Relaxed structures from a DFT study of WOCl4 adsorbed on fluorinated α-Al2O3(0001), with 15.3 bridging F per nm²

They can include metastable forms and reference structures, such as a clean host or a free molecule. Learned potentials proposed many of the starting structures, and made any amorphous part.

A slab (Al42Cl4F42O43W), relaxed in r2SCAN+rVV10 with the first 28 atoms held:
132
Lattice="12.5758 0 0 -6.2879 10.891 0 0 0 27" pbc="T T F"
F 10.91 0.639 5
F 1.387 1.123 5.001
F 3.873 1.349 5.001
F 6.419 2.195 5.001
F 9.472 2.679 5
F -0.618 2.905 5
F 1.928 3.751 5
F 4.981 4.235 5
F 7.466 4.461 5
F -2.563 5.307 5
F 0.489 5.791 5
F 2.975 6.017 5
F 5.521 6.863 5
F -4.002 7.347 5
F -1.516 7.573 5
F 1.03 8.419 5.001
F 4.082 8.903 5
F 6.568 9.129 5
F -3.462 9.975 5
F -0.409 10.459 5
F 2.077 10.684 5
Al 5.391 1.038 5.824
Al 0.899 2.593 5.824
Al 8.984 4.149 5.824
Al 4.492 5.705 5.824
Al 0.001 7.261 5.824
Al -4.49 8.817 5.824
Al 3.594 10.373 5.824
Al 2.696 0.519 6.153
Al 10.78 2.074 6.153
Al 6.289 3.631 6.153
Al 1.797 5.186 6.153
Al -2.694 6.742 6.152
Al 5.39 8.298 6.152
Al 0.899 9.854 6.153
O 4.28 0.076 7.067
O 6.778 0.556 7.066
O 9.605 0.924 7.066
O -0.212 1.632 7.066
O 2.287 2.112 7.066
O 5.114 2.48 7.066
O 7.873 3.188 7.066
O 10.371 3.667 7.065
O 0.622 4.036 7.066
O 3.382 4.744 7.066
O 5.88 5.224 7.066
O 8.706 5.592 7.066
O -1.11 6.3 7.066
O 1.389 6.779 7.066
O 4.215 7.147 7.066
O 6.975 7.856 7.066
O -3.103 8.336 7.066
O -0.276 8.703 7.066
O 2.483 9.411 7.066
O 4.982 9.892 7.066
O -4.767 10.259 7.067
Al 0 0.001 7.882
Al 8.085 1.556 7.882
Al 3.594 3.112 7.882
Al -0.897 4.667 7.881
Al 7.186 6.224 7.881
Al 2.696 7.779 7.881
Al -1.795 9.335 7.881
Al 5.391 1.038 8.427
Al 0.9 2.593 8.426
Al 8.983 4.147 8.425
Al 4.492 5.705 8.426
Al 0.002 7.261 8.426
Al -4.491 8.818 8.425
Al 3.594 10.372 8.426
O 8.362 0.112 9.243
O 11.189 0.482 9.242
O 1.113 0.961 9.242
O 3.87 1.67 9.241
O 6.697 2.038 9.243
O 9.197 2.516 9.242
O -0.621 3.224 9.242
O 2.205 3.595 9.243
O 4.706 4.073 9.243
O 7.464 4.78 9.242
O -2.285 5.149 9.239
O 0.214 5.629 9.243
O 2.972 6.336 9.242
O 5.799 6.706 9.242
O 8.298 7.186 9.24
O -1.52 7.893 9.24
O 1.308 8.262 9.242
O 3.808 8.741 9.242
O 6.565 9.448 9.242
O -3.184 9.816 9.245
O -0.683 10.296 9.242
Al -2.695 6.741 10.147
Al 2.695 0.52 10.163
Al 10.78 2.074 10.163
Al 6.289 3.63 10.165
Al 1.797 5.186 10.165
Al 5.391 8.299 10.163
Al 0.901 9.853 10.164
Al 0.002 0 10.479
Al 8.085 1.556 10.478
Al 3.594 3.112 10.478
Al -0.897 4.667 10.478
Al 7.187 6.223 10.478
Al 2.697 7.78 10.477
Al -1.794 9.338 10.478
F 7.056 0.4 11.311
F 9.6 1.242 11.311
F -0.485 1.469 11.311
F 2.564 1.958 11.311
F 5.109 2.798 11.312
F 7.6 3.025 11.312
F -1.929 3.513 11.308
F 0.616 4.357 11.314
F 3.108 4.581 11.312
F 6.16 5.069 11.313
F 8.707 5.908 11.303
F -1.385 6.143 11.303
F 1.668 6.625 11.31
F 4.212 7.465 11.311
F 6.703 7.694 11.307
F -2.819 8.174 11.314
F -0.279 9.017 11.308
F 2.211 9.247 11.312
F 5.26 9.736 11.312
F -4.771 10.576 11.312
F -2.278 10.81 11.305
Cl 0.018 6.997 14.17
Cl -2.429 5.016 14.255
Cl 8.186 7.477 14.265
Cl -1.942 9.453 14.268
W -2.174 7.229 14.773
O -2.139 7.222 16.444

A slab (Al42Cl4F42O43W), relaxed in r2SCAN+rVV10 with the first 28 atoms held:
132
Lattice="12.5758 0 0 -6.2879 10.891 0 0 0 27" pbc="T T F"
F 10.91 0.639 5
F 1.387 1.123 5.001
F 3.873 1.349 5.001
F 6.419 2.195 5.001
F 9.472 2.679 5
F -0.618 2.905 5
F 1.928 3.751 5
F 4.981 4.235 5
F 7.466 4.461 5
F -2.563 5.307 5
F 0.489 5.791 5
F 2.975 6.017 5
F 5.521 6.863 5
F -4.002 7.347 5
F -1.516 7.573 5
F 1.03 8.419 5.001
F 4.082 8.903 5
F 6.568 9.129 5
F -3.462 9.975 5
F -0.409 10.459 5
F 2.077 10.684 5
Al 5.391 1.038 5.824
Al 0.899 2.593 5.824
Al 8.984 4.149 5.824
Al 4.492 5.705 5.824
Al 0.001 7.261 5.824
Al -4.49 8.817 5.824
Al 3.594 10.373 5.824
Al 2.696 0.519 6.153
Al 10.78 2.074 6.153
Al 6.289 3.631 6.153
Al 1.797 5.186 6.152
Al -2.694 6.742 6.152
Al 5.391 8.298 6.152
Al 0.899 9.854 6.153
O 4.28 0.076 7.066
O 6.778 0.556 7.065
O 9.605 0.924 7.066
O -0.212 1.632 7.066
O 2.287 2.112 7.066
O 5.114 2.48 7.066
O 7.873 3.188 7.066
O 10.372 3.668 7.065
O 0.622 4.036 7.066
O 3.381 4.744 7.066
O 5.88 5.224 7.066
O 8.707 5.591 7.065
O -1.11 6.3 7.065
O 1.388 6.78 7.065
O 4.215 7.147 7.065
O 6.975 7.856 7.066
O -3.103 8.336 7.066
O -0.276 8.703 7.066
O 2.483 9.411 7.066
O 4.982 9.891 7.066
O -4.767 10.259 7.066
Al 0.001 0 7.882
Al 8.085 1.556 7.881
Al 3.594 3.112 7.881
Al -0.897 4.668 7.88
Al 7.188 6.224 7.881
Al 2.695 7.779 7.88
Al -1.796 9.336 7.882
Al 5.39 1.037 8.425
Al 0.899 2.593 8.426
Al 8.984 4.149 8.426
Al 4.492 5.705 8.425
Al 0 7.262 8.425
Al -4.49 8.816 8.426
Al 3.594 10.373 8.426
O 8.362 0.113 9.241
O 11.188 0.482 9.242
O 1.112 0.961 9.243
O 3.869 1.668 9.241
O 6.699 2.038 9.239
O 9.198 2.517 9.242
O -0.621 3.224 9.241
O 2.207 3.595 9.243
O 4.705 4.073 9.241
O 7.464 4.78 9.242
O -2.286 5.15 9.242
O 0.214 5.629 9.24
O 2.971 6.336 9.24
O 5.799 6.705 9.24
O 8.299 7.184 9.241
O -1.52 7.892 9.242
O 1.307 8.262 9.242
O 3.808 8.74 9.242
O 6.565 9.448 9.241
O -3.184 9.818 9.243
O -0.684 10.297 9.242
Al 2.695 0.519 10.165
Al 10.78 2.074 10.164
Al 6.29 3.629 10.159
Al 1.796 5.187 10.156
Al -2.694 6.742 10.164
Al 5.392 8.298 10.16
Al 0.898 9.855 10.162
Al 8.086 1.556 10.476
Al 3.596 3.111 10.477
Al -0.898 4.667 10.476
Al 7.187 6.222 10.477
Al 2.694 7.782 10.476
Al -1.796 9.335 10.478
Al -6.288 10.89 10.478
F 7.056 0.402 11.31
F 9.6 1.242 11.311
F -0.485 1.468 11.312
F 2.566 1.959 11.313
F 5.113 2.788 11.3
F 7.6 3.026 11.309
F -1.925 3.512 11.311
F 0.62 4.35 11.302
F 3.116 4.587 11.311
F 6.153 5.067 11.308
F 8.701 5.91 11.312
F -1.382 6.135 11.311
F 1.667 6.622 11.308
F 4.212 7.455 11.304
F 6.705 7.696 11.304
F -2.824 8.18 11.312
F -0.28 9.022 11.311
F 2.212 9.252 11.307
F 5.258 9.733 11.31
F -4.773 10.578 11.312
F -2.282 10.804 11.311
Cl 4.54 3.753 14.314
Cl 5.686 6.682 14.253
Cl 2.754 7.824 14.264
Cl 1.611 4.897 14.363
W 3.658 5.798 14.833
O 3.689 5.834 16.504

A slab (Al42Cl4F42O43W), relaxed in r2SCAN+rVV10 with the first 28 atoms held:
132
Lattice="12.5758 0 0 -6.2879 10.891 0 0 0 27" pbc="T T F"
F 10.91 0.639 5
F 1.387 1.123 5.001
F 3.873 1.349 5.001
F 6.419 2.195 5.001
F 9.472 2.679 5
F -0.618 2.905 5
F 1.928 3.751 5
F 4.981 4.235 5
F 7.466 4.461 5
F -2.563 5.307 5
F 0.489 5.791 5
F 2.975 6.017 5
F 5.521 6.863 5
F -4.002 7.347 5
F -1.516 7.573 5
F 1.03 8.419 5.001
F 4.082 8.903 5
F 6.568 9.129 5
F -3.462 9.975 5
F -0.409 10.459 5
F 2.077 10.684 5
Al 5.391 1.038 5.824
Al 0.899 2.593 5.824
Al 8.984 4.149 5.824
Al 4.492 5.705 5.824
Al 0.001 7.261 5.824
Al -4.49 8.817 5.824
Al 3.594 10.373 5.824
Al 2.696 0.519 6.153
Al 10.78 2.075 6.152
Al 6.289 3.631 6.153
Al 1.797 5.186 6.152
Al -2.694 6.742 6.152
Al 5.391 8.298 6.152
Al 0.899 9.854 6.152
O 4.28 0.076 7.066
O 6.778 0.556 7.066
O 9.605 0.924 7.065
O -0.211 1.632 7.066
O 2.287 2.112 7.066
O 5.113 2.48 7.066
O 7.873 3.188 7.066
O 10.371 3.668 7.065
O 0.622 4.036 7.066
O 3.381 4.744 7.066
O 5.88 5.224 7.066
O 8.706 5.591 7.065
O -1.11 6.3 7.066
O 1.389 6.78 7.065
O 4.215 7.148 7.066
O 6.975 7.856 7.065
O -3.103 8.336 7.066
O -0.276 8.704 7.066
O 2.484 9.412 7.066
O 4.982 9.892 7.066
O -4.767 10.259 7.066
Al 0.001 0 7.882
Al 8.085 1.556 7.88
Al 3.594 3.112 7.882
Al -0.898 4.667 7.881
Al 7.187 6.224 7.881
Al 2.696 7.78 7.88
Al -1.796 9.335 7.881
Al 5.39 1.038 8.426
Al 0.899 2.593 8.426
Al 8.983 4.149 8.425
Al 4.492 5.705 8.426
Al 0.001 7.261 8.425
Al -4.49 8.817 8.425
Al 3.595 10.373 8.425
O 8.363 0.114 9.239
O 11.189 0.483 9.242
O 1.113 0.961 9.243
O 3.871 1.669 9.243
O 6.697 2.039 9.24
O 9.197 2.517 9.242
O -0.622 3.225 9.242
O 2.206 3.594 9.241
O 4.705 4.073 9.242
O 7.463 4.78 9.242
O -2.286 5.15 9.241
O 0.214 5.629 9.24
O 2.972 6.336 9.242
O 5.799 6.706 9.241
O 8.298 7.184 9.239
O -1.519 7.892 9.241
O 1.308 8.262 9.24
O 3.808 8.741 9.242
O 6.566 9.448 9.242
O -3.183 9.819 9.241
O -0.684 10.295 9.243
Al 2.696 0.519 10.165
Al 10.78 2.075 10.164
Al 6.288 3.631 10.163
Al 1.796 5.186 10.16
Al -2.696 6.742 10.159
Al 5.392 8.298 10.162
Al 0.9 9.855 10.156
Al 0.001 0 10.478
Al 8.085 1.557 10.475
Al 3.593 3.113 10.478
Al -0.898 4.669 10.477
Al 7.187 6.223 10.476
Al 2.698 7.78 10.476
Al -1.797 9.334 10.477
F 7.051 0.401 11.301
F 9.598 1.242 11.311
F -0.486 1.469 11.312
F 2.566 1.957 11.312
F 5.108 2.799 11.311
F 7.598 3.024 11.311
F -1.926 3.514 11.312
F 0.618 4.351 11.306
F 3.106 4.583 11.31
F 6.158 5.069 11.311
F 8.702 5.909 11.309
F -1.383 6.142 11.307
F 1.658 6.629 11.304
F 4.213 7.463 11.307
F 6.703 7.692 11.31
F -2.836 8.181 11.3
F -0.278 9.012 11.312
F 2.207 9.25 11.308
F 5.26 9.735 11.311
F -4.772 10.578 11.311
F -2.28 10.802 11.313
Cl 0.192 5.832 14.245
Cl 2.684 7.75 14.264
Cl -1.727 8.325 14.316
Cl 0.768 10.242 14.363
W 0.482 8.024 14.831
O 0.497 7.975 16.501
